Relaxed point defects in RuMg4O5 (C2/m)

Each is one defect in a periodic cell, named by the atoms that it adds and removes. Nearby atoms may have rearranged, and its site needn't be the most stable one. Unless it was free, the lattice is the bulk crystal's, which may come from another functional.

Ru in place of one O atom (Mg32O39Ru9, charge -4, atomic moments summing to 1.9 μB), relaxed in r2SCAN:
80
Lattice="3.5876 -6.0191 -6.3643 -3.5876 -6.0191 6.3643 -9.8943 0 -0.0143" pbc="T T T"
Ru -6.277 -6.037 -6.354
Mg 0.794 -6.007 -5.108
O -0.374 -7.575 -4.311
O -5.468 -6.024 -4.334
O -0.37 -4.534 -4.17
Mg -6.784 -7.538 -3.826
Mg -6.782 -4.548 -3.771
Mg -1.805 -6.032 -3.747
O -3.179 -7.454 -3.269
O -8.094 -6.041 -3.142
O -3.221 -4.5 -3.056
O -8.086 -3.02 -3.106
Mg -4.569 -9.045 -2.653
Mg 0.498 -7.563 -2.528
Mg -4.492 -6.065 -2.485
Mg -4.491 -2.998 -2.484
Mg 0.455 -4.545 -2.444
O -0.769 -9.049 -2.02
O -5.888 -7.56 -1.933
O -0.946 -6.053 -1.917
O -5.899 -4.549 -1.935
O -0.941 -3.035 -1.948
O -3.194 -9.093 -1.391
Mg -2.031 -10.601 -1.325
Mg -2.203 -7.526 -1.259
Mg -7.171 -6.068 -1.26
Mg -2.237 -4.544 -1.261
Mg -2.204 -1.55 -1.289
Mg -7.076 -9.135 -1.214
Mg -7.151 -3.012 -1.249
O -8.603 -10.489 -0.757
O -8.521 -7.511 -0.703
O -8.529 -4.531 -0.688
O -3.444 -3.104 -0.655
O -8.523 -1.575 -0.719
O -3.553 -6.078 -0.63
Ru -4.151 -9.961 0.036
Ru -0.017 -9.019 -0.006
Ru -0.029 -6.035 0.011
Ru -4.984 -4.531 0.009
Ru -0.033 -3.029 -0.006
Ru -5.038 -1.535 0.04
Ru -5.02 -7.648 0.167
Ru -5.756 -11.503 0.262
O -6.529 -5.896 0.62
O -1.464 -7.505 0.729
O -1.476 -4.55 0.682
O -6.491 -3.133 0.689
O -1.4 -1.519 0.708
O -1.298 -10.567 0.752
O -6.64 -8.937 0.762
Mg -7.62 -1.399 1.22
Mg -7.81 -10.505 1.326
Mg -7.744 -7.462 1.304
Mg -2.812 -6.051 1.281
Mg -7.76 -4.523 1.283
Mg -2.758 -3 1.278
Mg -2.619 -8.978 1.51
O -9.037 -6.031 1.937
O -9 -2.957 1.898
O -9.077 -9.047 1.995
O -4.055 -4.526 1.951
O -4.043 -7.512 2.085
Mg -5.454 -9.121 2.449
Mg -10.394 -4.51 2.439
Mg -10.345 -7.523 2.508
Mg -5.48 -6.066 2.456
Mg -5.479 -3.016 2.545
O -6.749 -4.634 3.036
O -1.848 -6.046 3.123
O -1.78 -3.027 3.139
O -6.77 -7.543 3.203
Mg -3.114 -4.506 3.764
Mg -3.181 -7.558 3.869
Mg -8.073 -5.966 3.976
O -9.528 -4.499 4.16
O -9.503 -7.59 4.28
O -4.411 -6.041 4.383
Mg -10.868 -6.059 4.888
O -6.846 -6.04 5.631

Ru in place of one O atom (Mg32O39Ru9, charge +1, atomic moments summing to 0.9 μB), loosely relaxed in r2SCAN:
80
Lattice="3.5876 -6.0191 -6.3643 -3.5876 -6.0191 6.3643 -9.8943 0 -0.0143" pbc="T T T"
Ru -6.289 -6.021 -6.363
Ru -2.738 -6.021 -6.116
Mg 0.844 -6.021 -5.071
O -0.419 -7.578 -4.411
O -5.458 -6.02 -4.356
O -0.42 -4.464 -4.411
Mg -6.801 -7.519 -3.828
Mg -1.831 -6.021 -3.769
Mg -6.801 -4.523 -3.828
O 1.77 -6.021 -3.17
O -3.159 -7.56 -3.129
O -3.158 -4.483 -3.13
Mg -4.465 -9.037 -2.497
Mg 0.476 -7.539 -2.521
Mg -4.488 -6.022 -2.505
Mg 0.476 -4.505 -2.521
Mg -4.465 -3.006 -2.497
O -0.882 -9.042 -1.973
O -5.866 -7.526 -1.963
O -0.89 -6.022 -1.978
O -5.866 -4.519 -1.963
O -0.882 -3.003 -1.974
Mg -2.186 -10.533 -1.277
Mg -7.152 -9.042 -1.294
Mg -2.164 -7.521 -1.296
Mg -7.167 -6.021 -1.295
Mg -2.164 -4.522 -1.296
Mg -7.152 -3.001 -1.294
Mg -2.186 -1.51 -1.277
O -8.386 -10.597 -0.682
O -3.413 -8.945 -0.68
O -8.459 -7.544 -0.675
O -3.494 -6.021 -0.681
O -8.459 -4.498 -0.675
O -3.414 -3.097 -0.681
O -8.385 -1.445 -0.683
Ru -4.939 -10.409 0.045
Ru -9.867 -9.066 -0.026
Ru -4.927 -7.514 -0.016
Ru -9.865 -6.021 -0.03
Ru -4.927 -4.527 -0.016
Ru -9.867 -2.976 -0.026
Ru -4.939 -1.633 0.047
O -1.365 -7.542 0.622
O -6.343 -6.021 0.643
O -1.365 -4.5 0.622
O -1.41 -10.55 0.668
O -6.346 -8.948 0.679
O -6.346 -3.094 0.68
O -1.411 -1.493 0.668
Mg -2.732 -6.021 1.219
Mg -2.693 -9.009 1.273
Mg -7.677 -7.502 1.283
Mg -7.678 -4.54 1.283
Mg -2.693 -3.034 1.274
Mg -7.78 -10.453 1.439
Mg -7.78 -1.588 1.44
O -4.027 -7.521 1.933
O -8.966 -6.02 1.945
O -4.027 -4.519 1.933
O -8.985 -9.013 1.959
O -8.986 -3.026 1.959
Mg -10.325 -7.569 2.426
Mg -10.325 -4.473 2.426
Mg -5.404 -9.018 2.542
Mg -5.394 -6.021 2.524
Mg -5.404 -3.024 2.543
O -1.844 -6.021 3
O -1.788 -9.016 3.172
O -6.724 -7.512 3.194
O -6.724 -4.53 3.193
O -1.788 -3.027 3.173
Mg -3.157 -7.551 3.798
Mg -3.157 -4.492 3.798
Mg -8.067 -6.022 3.851
O -9.433 -7.571 4.319
O -9.432 -4.473 4.319
O -4.476 -6.022 4.399
Mg -10.876 -6.021 4.612
O -7.154 -6.022 5.746

Ru in place of one O atom (Mg32O39Ru9, charge -3, atomic moments summing to 1 μB), loosely relaxed in r2SCAN:
80
Lattice="3.5876 -6.0191 -6.3643 -3.5876 -6.0191 6.3643 -9.8943 0 -0.0143" pbc="T T T"
Ru -6.289 -6.036 -6.357
Mg 0.817 -6.013 -5.092
O -0.424 -7.585 -4.395
O -5.472 -6.019 -4.339
O -0.357 -4.548 -4.19
Mg -6.782 -7.538 -3.828
Mg -6.787 -4.546 -3.775
Mg -1.824 -6.018 -3.733
O -3.174 -7.465 -3.265
O -8.104 -6.046 -3.153
O -3.211 -4.51 -3.056
O -8.075 -3.01 -3.105
Mg -4.562 -9.031 -2.649
Mg 0.487 -7.562 -2.548
Mg -4.494 -6.064 -2.479
Mg -4.476 -3.015 -2.48
Mg 0.46 -4.543 -2.446
O -0.784 -9.042 -2.026
O -0.929 -3.047 -1.953
O -5.888 -7.559 -1.931
O -0.93 -6.063 -1.923
O -5.895 -4.546 -1.937
Mg -2.081 -10.627 -1.318
O -3.211 -9.095 -1.348
Mg -2.196 -7.534 -1.263
Mg -7.172 -6.067 -1.263
Mg -2.222 -4.56 -1.259
Mg -7.154 -3.015 -1.26
Mg -2.203 -1.58 -1.296
Mg -7.1 -9.121 -1.228
O -8.621 -10.492 -0.77
O -8.524 -7.517 -0.708
O -8.505 -4.516 -0.68
O -3.429 -3.126 -0.665
O -8.51 -1.564 -0.71
O -3.551 -6.096 -0.624
Ru -0.024 -9.019 -0.009
Ru -0.014 -6.033 0.014
Ru -4.963 -4.538 0.002
Ru -0.025 -3.025 -0.005
Ru -5.013 -1.521 0.025
Ru -4.192 -9.971 0.065
Ru -5.03 -7.647 0.169
Ru -5.786 -11.47 0.281
O -6.517 -5.89 0.621
O -1.323 -10.569 0.735
O -1.444 -7.501 0.73
O -1.455 -4.552 0.68
O -6.383 -3.036 0.656
O -1.4 -1.52 0.704
O -6.645 -8.955 0.751
Mg -7.637 -1.383 1.235
Mg -7.837 -10.492 1.332
Mg -7.741 -7.465 1.297
Mg -2.797 -6.053 1.283
Mg -7.726 -4.494 1.271
Mg -2.747 -3.018 1.26
Mg -2.604 -8.966 1.503
O -4.048 -4.532 1.948
O -8.97 -2.951 1.889
O -9.085 -9.033 2.006
O -9.026 -6.029 1.951
O -4.038 -7.514 2.079
Mg -10.385 -4.504 2.44
Mg -5.457 -9.117 2.456
Mg -10.337 -7.517 2.539
Mg -5.473 -6.07 2.454
Mg -5.462 -3.022 2.559
O -6.738 -4.619 3.041
O -1.846 -6.049 3.135
O -1.79 -3.019 3.128
O -6.771 -7.545 3.195
Mg -3.132 -4.507 3.762
Mg -3.184 -7.556 3.873
Mg -8.088 -5.966 3.925
O -9.52 -4.489 4.168
O -9.462 -7.583 4.367
O -4.457 -6.052 4.395
Mg -10.895 -6.022 4.905
O -6.978 -6.165 5.673

Ru in place of one O atom (Mg32O39Ru9, charge -5, atomic moments summing to 2.9 μB), loosely relaxed in r2SCAN:
80
Lattice="3.5876 -6.0191 -6.3643 -3.5876 -6.0191 6.3643 -9.8943 0 -0.0143" pbc="T T T"
Mg 0.795 -6.024 -5.103
O -0.372 -7.588 -4.293
O -5.465 -6.018 -4.342
O -0.352 -4.543 -4.152
Mg -6.784 -7.543 -3.839
Mg -6.782 -4.543 -3.767
Mg -1.802 -6.035 -3.737
O -3.183 -7.45 -3.278
O -8.086 -6.044 -3.146
O -3.208 -4.501 -3.055
O -8.075 -3.014 -3.106
Mg -4.576 -9.049 -2.662
Mg 0.497 -7.558 -2.511
Mg -4.486 -6.065 -2.497
Mg -4.482 -2.996 -2.497
Mg 0.466 -4.547 -2.403
O -0.769 -9.056 -2.01
O -5.854 -4.542 -1.955
O -0.943 -3.039 -1.96
O -5.885 -7.553 -1.94
O -0.965 -6.061 -1.919
O -3.195 -9.095 -1.409
Mg -2.031 -10.604 -1.311
Mg -7.17 -6.041 -1.257
Mg -7.12 -2.969 -1.258
Mg -2.192 -1.56 -1.28
Mg -7.084 -9.116 -1.214
Mg -2.205 -7.529 -1.22
Mg -2.229 -4.553 -1.23
O -8.604 -10.482 -0.758
O -8.43 -1.475 -0.752
O -8.5 -7.511 -0.71
O -8.371 -4.451 -0.748
O -3.449 -3.102 -0.667
O -3.585 -6.099 -0.642
Ru -4.154 -9.959 0.023
Ru -0.024 -9.008 -0.001
Ru -0.065 -5.997 0.026
Ru -4.98 -4.53 0.01
Ru 0.009 -3.062 -0.022
Ru -5.019 -1.527 0.036
Ru -9.865 -0.023 0.009
Ru -5.03 -7.653 0.164
Ru -5.743 -11.502 0.271
O -6.517 -5.899 0.63
O -1.619 -4.628 0.734
O -6.452 -3.108 0.711
O -1.411 -1.528 0.71
O -1.302 -10.573 0.755
O -6.642 -8.934 0.776
O -1.55 -7.599 0.762
Mg -7.762 -4.509 1.246
Mg -7.62 -1.4 1.204
Mg -7.811 -10.501 1.317
Mg -7.758 -7.452 1.29
Mg -2.846 -6.095 1.291
Mg -2.761 -3.022 1.276
Mg -2.66 -9.022 1.548
O -9.033 -6.027 1.949
O -8.98 -2.943 1.899
O -9.077 -9.048 1.99
O -4.1 -4.535 1.973
O -4.076 -7.528 2.105
Mg -10.408 -4.511 2.399
Mg -5.452 -9.124 2.466
Mg -10.365 -7.52 2.484
Mg -5.494 -6.066 2.468
Mg -5.486 -3.015 2.566
O -6.769 -4.636 3.028
O -1.862 -6.051 3.124
O -1.785 -3.025 3.138
O -6.769 -7.543 3.201
Mg -3.114 -4.511 3.761
Mg -3.165 -7.557 3.893
Mg -8.082 -5.966 3.95
O -9.549 -4.49 4.143
O -9.477 -7.573 4.249
O -4.416 -6.042 4.387
Mg -10.84 -6.027 4.863
O -6.854 -6.05 5.623
